Relaxed structures from a DFT study of Mn at the coincidence interface of Mo(110) with β-Si3N4(0001)

They can include metastable forms and reference structures, such as a clean host or a free molecule. Learned potentials proposed many of the starting structures, and made any amorphous part.

A slab (MnMo90N64Si48, net moment 3 μB), relaxed in r2SCAN with the first 43 atoms held:
203
Lattice="0 7.7175 0 -13.6428 0 0 0 0 36.51" pbc="T T F"
N -2.222 1.028 15.489
N -11.529 1.501 15.456
N -6.637 1.457 15.515
Si -1.19 2.458 15.539
N -9.056 4.964 15.523
N -4.761 5.199 15.489
N -13.46 5.405 15.544
Si -8.401 1.648 15.637
Si -4.013 3.615 15.604
N -2.261 3.849 15.639
Si -1.586 5.47 15.646
Si -10.848 7.625 15.613
Si -7.99 6.339 15.655
N -9.079 0.025 15.752
Si -12.052 2.371 16.849
Si -2.784 0.249 16.934
Si -5.623 1.343 16.92
N -0.108 2.521 16.851
Si -5.175 6.053 16.932
N -4.514 7.683 16.855
N -8.998 2.539 17.006
N -4.45 2.666 16.996
N -11.335 4.028 17.02
Si -9.538 4.213 17.011
Si -12.49 5.491 16.966
N -6.906 6.341 17.044
N -11.491 6.929 17.059
N -2.11 6.243 17.164
Mo -10.009 7.399 18.808
Mo -0.08 2.378 18.908
Mo -10.734 2.497 18.911
Mo -8.019 2.453 18.875
Mo -2.741 2.455 18.899
Mo -0.84 5.131 18.929
Mo -3.559 5.167 18.913
Mo -12.633 7.645 18.93
Mo -7.268 7.608 18.887
Mo -5.392 2.706 18.978
Mo -6.336 5.132 18.998
Mo -1.684 7.586 19.049
Mo -4.545 7.692 19.109
Mo -11.815 4.852 19.179
Mo -9.018 5.067 19.243
Mn -7.068 3.94 6.558
N -2.386 4.241 6.634
N -9.065 0.071 6.747
N -2.05 7.714 6.695
N -11.559 1.443 6.887
Si -8.343 1.724 6.915
N -5.181 5.048 6.942
Si -8.063 6.337 6.941
N -6.653 1.874 6.956
N -8.882 4.867 6.986
N -0.088 5.218 7.146
Si -1.627 6.148 7.065
Si -10.721 0.102 7.163
Si -3.971 3.965 7.165
Si -0.928 3.745 7.312
N -4.636 0.016 8.18
Si -2.862 0.068 8.226
Si -5.621 1.477 8.245
Si -12.067 2.293 8.227
N -11.407 3.937 8.231
N -0.231 2.573 8.294
N -4.356 2.772 8.331
Si -9.628 4.095 8.302
Si -5.385 6.132 8.279
N -11.344 6.712 8.341
N -8.974 2.466 8.402
Si -12.438 5.332 8.366
N -7.093 6.459 8.417
N -2.323 6.178 8.639
N -2.279 0.973 9.688
N -11.677 1.445 9.749
Si -1.246 2.363 9.748
N -9.135 0.053 9.796
N -6.592 1.52 9.759
Si -8.371 1.659 9.803
Si -4.025 3.67 9.816
N -2.239 3.811 9.759
N -9.136 4.923 9.8
N -4.874 5.229 9.762
N -13.416 5.381 9.841
Si -8.092 6.344 9.825
Si -10.886 7.588 9.834
Si -1.557 5.434 9.921
Si -2.81 0.171 11.173
Si -5.612 1.422 11.195
Si -12.125 2.292 11.189
N -0.25 2.401 11.187
N -4.521 2.817 11.236
N -11.398 3.898 11.225
Si -9.629 4.083 11.236
Si -5.317 6.106 11.203
N -4.572 7.71 11.172
N -8.862 2.494 11.259
Si -12.428 5.323 11.269
N -7.08 6.315 11.259
N -2.06 6.298 11.327
N -11.377 6.738 11.268
N -2.288 1.019 12.622
N -11.605 1.455 12.632
N -6.598 1.467 12.649
Si -1.236 2.434 12.639
N -4.822 5.247 12.647
N -9.089 0.039 12.735
Si -8.363 1.647 12.701
Si -4.034 3.666 12.686
N -2.272 3.858 12.687
N -9.112 4.921 12.681
N -13.425 5.345 12.709
Si -8.049 6.33 12.717
Si -10.845 7.584 12.707
Si -1.555 5.466 12.752
Si -12.102 2.325 14.049
Si -2.804 0.191 14.073
Si -5.61 1.423 14.086
N -0.225 2.446 14.06
N -8.859 2.487 14.149
N -4.523 2.807 14.12
N -11.381 3.933 14.146
Si -9.604 4.089 14.127
Si -12.421 5.353 14.132
Si -5.287 6.101 14.091
N -4.564 7.716 14.102
N -7.044 6.316 14.153
N -2.078 6.305 14.179
N -11.36 6.761 14.162
Mo -11.741 1.158 21.085
Mo -9.004 1.202 21.11
Mo -1.758 3.776 21.105
Mo -13.568 6.318 21.148
Mo -6.294 1.241 21.183
Mo -3.562 1.245 21.162
Mo -0.847 1.193 21.208
Mo -12.668 3.71 21.193
Mo -7.189 3.77 21.232
Mo -4.474 3.814 21.184
Mo -10.84 6.347 21.191
Mo -2.661 6.339 21.179
Mo -8.093 6.414 21.231
Mo -5.403 6.361 21.187
Mo -9.902 3.726 21.252
Mo -13.572 2.465 23.394
Mo -10.839 2.469 23.404
Mo -8.106 2.48 23.422
Mo -5.372 2.493 23.407
Mo -2.655 2.499 23.402
Mo -11.758 5.055 23.41
Mo -9.028 5.064 23.431
Mo -6.298 5.059 23.419
Mo -3.564 5.067 23.401
Mo -0.835 5.051 23.394
Mo -12.654 7.619 23.407
Mo -9.942 7.637 23.399
Mo -7.204 7.643 23.4
Mo -4.472 7.64 23.413
Mo -1.747 7.633 23.392
Mo -11.753 1.197 25.629
Mo -9.022 1.201 25.642
Mo -6.292 1.206 25.641
Mo -3.561 1.204 25.629
Mo -0.835 1.201 25.624
Mo -12.66 3.77 25.632
Mo -9.933 3.771 25.634
Mo -7.201 3.776 25.643
Mo -4.472 3.778 25.641
Mo -1.744 3.773 25.627
Mo -13.572 6.345 25.63
Mo -10.842 6.347 25.643
Mo -2.652 6.347 25.633
Mo -8.114 6.351 25.645
Mo -5.382 6.355 25.639
Mo -13.57 2.486 27.871
Mo -10.843 2.49 27.879
Mo -8.115 2.489 27.88
Mo -5.38 2.487 27.879
Mo -2.652 2.486 27.873
Mo -11.753 5.059 27.874
Mo -9.022 5.064 27.883
Mo -6.292 5.06 27.88
Mo -3.563 5.06 27.875
Mo -0.835 5.06 27.875
Mo -12.662 7.634 27.875
Mo -9.936 7.633 27.878
Mo -7.203 7.635 27.881
Mo -4.474 7.631 27.877
Mo -1.747 7.632 27.874
Mo -11.755 1.203 30.003
Mo -9.024 1.204 30.006
Mo -6.292 1.201 30.003
Mo -3.56 1.203 30.005
Mo -0.836 1.204 30.003
Mo -12.659 3.775 30.005
Mo -9.936 3.774 30.005
Mo -7.201 3.776 30.004
Mo -4.469 3.775 30.003
Mo -1.741 3.775 29.999
Mo -13.571 6.346 30.002
Mo -10.843 6.35 30.007
Mo -8.116 6.346 30.005
Mo -5.382 6.348 30.004
Mo -2.654 6.349 30.001

A slab (MnMo90N64Si48, net moment 4.9 μB), relaxed in r2SCAN with the first 43 atoms held:
203
Lattice="0 7.7175 0 -13.6428 0 0 0 0 36.51" pbc="T T F"
N -2.222 1.028 15.489
N -11.529 1.501 15.456
N -6.637 1.457 15.515
Si -1.19 2.458 15.539
N -9.056 4.964 15.523
N -4.761 5.199 15.489
N -13.46 5.405 15.544
Si -8.401 1.648 15.637
Si -4.013 3.615 15.604
N -2.261 3.849 15.639
Si -1.586 5.47 15.646
Si -10.848 7.625 15.613
Si -7.99 6.339 15.655
N -9.079 0.025 15.752
Si -12.052 2.371 16.849
Si -2.784 0.249 16.934
Si -5.623 1.343 16.92
N -0.108 2.521 16.851
Si -5.175 6.053 16.932
N -4.514 7.683 16.855
N -8.998 2.539 17.006
N -4.45 2.666 16.996
N -11.335 4.028 17.02
Si -9.538 4.213 17.011
Si -12.49 5.491 16.966
N -6.906 6.341 17.044
N -11.491 6.929 17.059
N -2.11 6.243 17.164
Mo -10.009 7.399 18.808
Mo -0.08 2.378 18.908
Mo -10.734 2.497 18.911
Mo -8.019 2.453 18.875
Mo -2.741 2.455 18.899
Mo -0.84 5.131 18.929
Mo -3.559 5.167 18.913
Mo -12.633 7.645 18.93
Mo -7.268 7.608 18.887
Mo -5.392 2.706 18.978
Mo -6.336 5.132 18.998
Mo -1.684 7.586 19.049
Mo -4.545 7.692 19.109
Mo -11.815 4.852 19.179
Mo -9.018 5.067 19.243
Mn -3.625 6.79 6.022
N -2.419 3.544 6.492
N -9.131 0.005 6.704
N -2.147 0.223 6.735
Si -10.997 7.607 6.832
N -11.559 1.428 6.897
N -6.691 1.452 6.902
N -9.119 4.889 6.904
N -4.71 5.292 6.89
Si -1.494 6.332 7.021
Si -3.897 3.849 7.108
N -0.147 5.165 7.132
Si -8.341 6.269 7.141
Si -8.29 1.428 7.155
Si -0.983 3.652 7.242
N -4.613 0.025 8.183
Si -5.686 1.466 8.24
Si -12.067 2.256 8.223
N -0.223 2.58 8.318
N -4.555 2.845 8.335
N -11.416 3.893 8.261
Si -9.65 4.061 8.257
Si -5.346 6.114 8.285
N -11.445 6.692 8.334
Si -2.844 0.178 8.357
N -8.95 2.428 8.377
Si -12.453 5.277 8.366
N -7.095 6.322 8.351
N -2.141 6.33 8.61
N -2.288 3.862 9.709
N -2.312 1.066 9.759
N -11.666 1.428 9.754
N -6.613 1.48 9.775
Si -8.391 1.617 9.827
Si -1.234 2.44 9.752
Si -4.073 3.689 9.8
N -9.121 4.866 9.783
N -4.857 5.271 9.763
Si -8.088 6.283 9.83
Si -10.918 7.556 9.76
N -9.124 7.715 9.752
N -13.426 5.323 9.855
Si -1.535 5.456 9.908
N -4.571 0.011 11.177
Si -2.811 0.196 11.216
Si -5.622 1.434 11.202
Si -12.122 2.279 11.181
N -0.254 2.427 11.195
N -4.548 2.84 11.23
N -11.396 3.884 11.234
Si -9.637 4.063 11.229
Si -5.311 6.124 11.213
N -11.372 6.725 11.247
N -8.88 2.465 11.26
Si -12.422 5.311 11.266
N -7.072 6.299 11.25
N -2.058 6.32 11.316
N -2.289 1.034 12.647
N -11.615 1.445 12.63
Si -1.231 2.448 12.646
N -4.814 5.26 12.646
N -9.091 0.026 12.723
N -6.604 1.465 12.654
Si -8.371 1.632 12.707
Si -4.036 3.675 12.682
N -2.276 3.868 12.671
N -9.103 4.905 12.671
N -13.425 5.348 12.707
Si -1.551 5.475 12.744
Si -8.053 6.319 12.714
Si -10.854 7.572 12.686
Si -12.1 2.322 14.047
N -4.565 0.001 14.103
Si -2.805 0.19 14.086
Si -5.612 1.427 14.089
N -8.863 2.481 14.148
N -0.224 2.453 14.063
N -4.525 2.812 14.115
N -11.38 3.932 14.144
Si -9.605 4.087 14.126
Si -12.421 5.354 14.131
Si -5.287 6.104 14.096
N -7.044 6.314 14.147
N -2.079 6.306 14.176
N -11.357 6.759 14.157
Mo -11.741 1.158 21.086
Mo -9.004 1.202 21.11
Mo -1.758 3.776 21.105
Mo -13.568 6.318 21.148
Mo -6.294 1.241 21.184
Mo -3.562 1.245 21.162
Mo -0.847 1.193 21.208
Mo -12.668 3.71 21.193
Mo -7.189 3.77 21.232
Mo -4.474 3.814 21.184
Mo -10.84 6.347 21.19
Mo -2.661 6.339 21.179
Mo -8.093 6.414 21.231
Mo -5.404 6.361 21.187
Mo -9.902 3.726 21.252
Mo -13.573 2.465 23.394
Mo -10.839 2.469 23.404
Mo -8.106 2.48 23.422
Mo -5.372 2.493 23.407
Mo -2.655 2.499 23.402
Mo -11.758 5.055 23.41
Mo -9.029 5.064 23.431
Mo -6.299 5.059 23.419
Mo -3.564 5.067 23.401
Mo -0.835 5.051 23.394
Mo -12.654 7.619 23.406
Mo -9.943 7.637 23.399
Mo -7.205 7.643 23.4
Mo -4.472 7.64 23.413
Mo -1.747 7.633 23.392
Mo -11.753 1.197 25.629
Mo -9.022 1.201 25.642
Mo -6.293 1.206 25.641
Mo -3.561 1.204 25.629
Mo -0.835 1.201 25.624
Mo -12.66 3.77 25.632
Mo -9.934 3.771 25.634
Mo -7.201 3.775 25.643
Mo -4.472 3.778 25.641
Mo -1.744 3.773 25.627
Mo -13.573 6.345 25.63
Mo -10.842 6.347 25.643
Mo -2.652 6.347 25.633
Mo -8.115 6.351 25.645
Mo -5.382 6.355 25.639
Mo -13.571 2.486 27.871
Mo -10.843 2.49 27.879
Mo -8.116 2.488 27.88
Mo -5.381 2.487 27.879
Mo -2.652 2.486 27.873
Mo -11.753 5.059 27.874
Mo -9.022 5.064 27.883
Mo -6.293 5.06 27.88
Mo -3.564 5.059 27.875
Mo -0.836 5.059 27.875
Mo -12.663 7.633 27.875
Mo -9.936 7.633 27.878
Mo -7.203 7.635 27.881
Mo -4.474 7.631 27.877
Mo -1.747 7.632 27.874
Mo -11.756 1.203 30.003
Mo -9.025 1.204 30.006
Mo -6.293 1.2 30.003
Mo -3.561 1.203 30.005
Mo -0.836 1.203 30.004
Mo -12.66 3.775 30.005
Mo -9.936 3.773 30.005
Mo -7.201 3.776 30.004
Mo -4.469 3.775 30.003
Mo -1.742 3.775 29.999
Mo -13.572 6.346 30.002
Mo -10.843 6.349 30.007
Mo -8.116 6.345 30.005
Mo -5.383 6.348 30.004
Mo -2.654 6.349 30.001

A slab (MnMo90N64Si48, net moment 4.9 μB), relaxed in r2SCAN with the first 43 atoms held:
203
Lattice="0 7.7175 0 -13.6428 0 0 0 0 36.51" pbc="T T F"
N -2.222 1.028 15.489
N -11.529 1.501 15.456
N -6.637 1.457 15.515
Si -1.19 2.458 15.539
N -9.056 4.964 15.523
N -4.761 5.199 15.489
N -13.46 5.405 15.544
Si -8.401 1.648 15.637
Si -4.013 3.615 15.604
N -2.261 3.849 15.639
Si -1.586 5.47 15.646
Si -10.848 7.625 15.613
Si -7.99 6.339 15.655
N -9.079 0.025 15.752
Si -12.052 2.371 16.849
Si -2.784 0.249 16.934
Si -5.623 1.343 16.92
N -0.108 2.521 16.851
Si -5.175 6.053 16.932
N -4.514 7.683 16.855
N -8.998 2.539 17.006
N -4.45 2.666 16.996
N -11.335 4.028 17.02
Si -9.538 4.213 17.011
Si -12.49 5.491 16.966
N -6.906 6.341 17.044
N -11.491 6.929 17.059
N -2.11 6.243 17.164
Mo -10.009 7.399 18.808
Mo -0.08 2.378 18.908
Mo -10.734 2.497 18.911
Mo -8.019 2.453 18.875
Mo -2.741 2.455 18.899
Mo -0.84 5.131 18.929
Mo -3.559 5.167 18.913
Mo -12.633 7.645 18.93
Mo -7.268 7.608 18.887
Mo -5.392 2.706 18.978
Mo -6.336 5.132 18.998
Mo -1.684 7.586 19.049
Mo -4.545 7.692 19.109
Mo -11.815 4.852 19.179
Mo -9.018 5.067 19.243
Mn -5.849 7.17 5.991
N -2.349 4.26 6.612
N -2.127 7.66 6.643
N -9.097 0.039 6.715
Si -8.009 6.203 6.794
N -11.573 1.406 6.892
N -6.606 1.364 6.869
N -9.094 4.962 6.893
N -4.894 5.418 6.907
Si -1.633 6.11 7.046
Si -8.238 1.448 7.127
Si -3.962 4.103 7.13
N -0.066 5.21 7.145
Si -10.745 0.054 7.157
Si -0.898 3.736 7.292
N -4.615 0.057 8.228
Si -2.83 0.056 8.224
Si -12.061 2.272 8.227
N -11.397 3.899 8.243
Si -9.606 4.132 8.216
Si -5.609 1.501 8.263
N -8.866 2.473 8.34
N -0.233 2.556 8.286
N -4.464 2.9 8.265
Si -12.419 5.301 8.375
Si -5.365 6.142 8.398
N -7.08 6.344 8.405
N -11.367 6.702 8.365
N -2.262 6.194 8.642
N -2.288 0.986 9.678
Si -1.243 2.367 9.742
N -2.244 3.81 9.739
N -9.117 0.049 9.772
N -11.659 1.438 9.753
N -6.581 1.542 9.757
Si -8.362 1.66 9.817
Si -4.023 3.685 9.807
N -9.135 4.897 9.778
N -4.839 5.246 9.813
N -13.406 5.351 9.85
Si -8.088 6.307 9.794
Si -10.88 7.577 9.833
Si -1.534 5.428 9.927
Si -2.806 0.171 11.172
Si -5.604 1.431 11.202
Si -12.119 2.288 11.188
N -0.249 2.398 11.18
N -4.515 2.822 11.222
N -11.395 3.892 11.231
Si -9.631 4.085 11.22
Si -5.323 6.114 11.24
N -4.572 7.715 11.178
N -8.866 2.491 11.251
Si -12.42 5.315 11.275
N -7.082 6.311 11.254
N -2.051 6.301 11.323
N -11.367 6.731 11.271
N -2.288 1.02 12.618
N -11.606 1.452 12.632
N -6.598 1.473 12.645
Si -1.232 2.434 12.636
N -9.089 0.039 12.727
Si -8.366 1.645 12.701
Si -4.028 3.667 12.684
N -2.268 3.86 12.677
N -9.111 4.918 12.672
N -4.819 5.246 12.661
N -13.422 5.345 12.71
Si -8.052 6.327 12.712
Si -10.845 7.581 12.708
Si -1.55 5.469 12.753
Si -2.804 0.192 14.075
Si -5.611 1.424 14.089
Si -12.1 2.325 14.05
N -0.225 2.446 14.057
N -8.859 2.487 14.144
N -4.52 2.806 14.114
N -11.38 3.933 14.144
Si -9.603 4.091 14.125
Si -12.42 5.353 14.136
Si -5.29 6.102 14.102
N -7.046 6.318 14.149
N -4.566 7.717 14.099
N -2.078 6.306 14.177
N -11.358 6.76 14.162
Mo -11.741 1.158 21.086
Mo -9.004 1.203 21.109
Mo -1.758 3.777 21.105
Mo -13.567 6.318 21.148
Mo -6.293 1.242 21.184
Mo -3.562 1.246 21.162
Mo -0.847 1.194 21.207
Mo -12.668 3.71 21.193
Mo -7.189 3.771 21.232
Mo -4.474 3.814 21.184
Mo -10.84 6.348 21.19
Mo -2.661 6.339 21.179
Mo -8.093 6.414 21.231
Mo -5.403 6.361 21.187
Mo -9.902 3.726 21.253
Mo -13.572 2.466 23.394
Mo -10.838 2.47 23.404
Mo -8.105 2.481 23.422
Mo -5.371 2.494 23.407
Mo -2.654 2.499 23.402
Mo -11.757 5.056 23.41
Mo -9.027 5.065 23.43
Mo -6.297 5.06 23.419
Mo -3.563 5.068 23.401
Mo -0.834 5.052 23.394
Mo -12.653 7.62 23.406
Mo -9.942 7.638 23.399
Mo -7.204 7.644 23.4
Mo -4.471 7.641 23.413
Mo -1.746 7.633 23.392
Mo -11.752 1.198 25.629
Mo -9.021 1.202 25.642
Mo -6.291 1.207 25.641
Mo -3.559 1.205 25.629
Mo -0.834 1.202 25.624
Mo -12.659 3.771 25.632
Mo -9.932 3.772 25.634
Mo -7.2 3.777 25.643
Mo -4.471 3.779 25.641
Mo -1.742 3.774 25.627
Mo -13.571 6.346 25.63
Mo -10.841 6.348 25.643
Mo -2.651 6.348 25.633
Mo -8.113 6.352 25.645
Mo -5.38 6.356 25.639
Mo -13.569 2.487 27.871
Mo -10.841 2.491 27.879
Mo -8.114 2.49 27.879
Mo -5.379 2.488 27.878
Mo -2.651 2.487 27.873
Mo -11.751 5.06 27.874
Mo -9.02 5.065 27.882
Mo -6.291 5.061 27.88
Mo -3.562 5.061 27.875
Mo -0.834 5.061 27.875
Mo -12.661 7.635 27.875
Mo -9.934 7.634 27.878
Mo -7.201 7.636 27.881
Mo -4.473 7.632 27.877
Mo -1.745 7.633 27.874
Mo -11.753 1.204 30.003
Mo -9.023 1.205 30.006
Mo -6.29 1.202 30.003
Mo -3.559 1.204 30.005
Mo -0.834 1.205 30.003
Mo -12.658 3.777 30.005
Mo -9.934 3.775 30.005
Mo -7.199 3.777 30.004
Mo -4.467 3.776 30.003
Mo -1.739 3.777 29.999
Mo -13.569 6.348 30.002
Mo -8.114 6.347 30.005
Mo -5.38 6.349 30.004
Mo -10.841 6.351 30.007
Mo -2.652 6.35 30.001
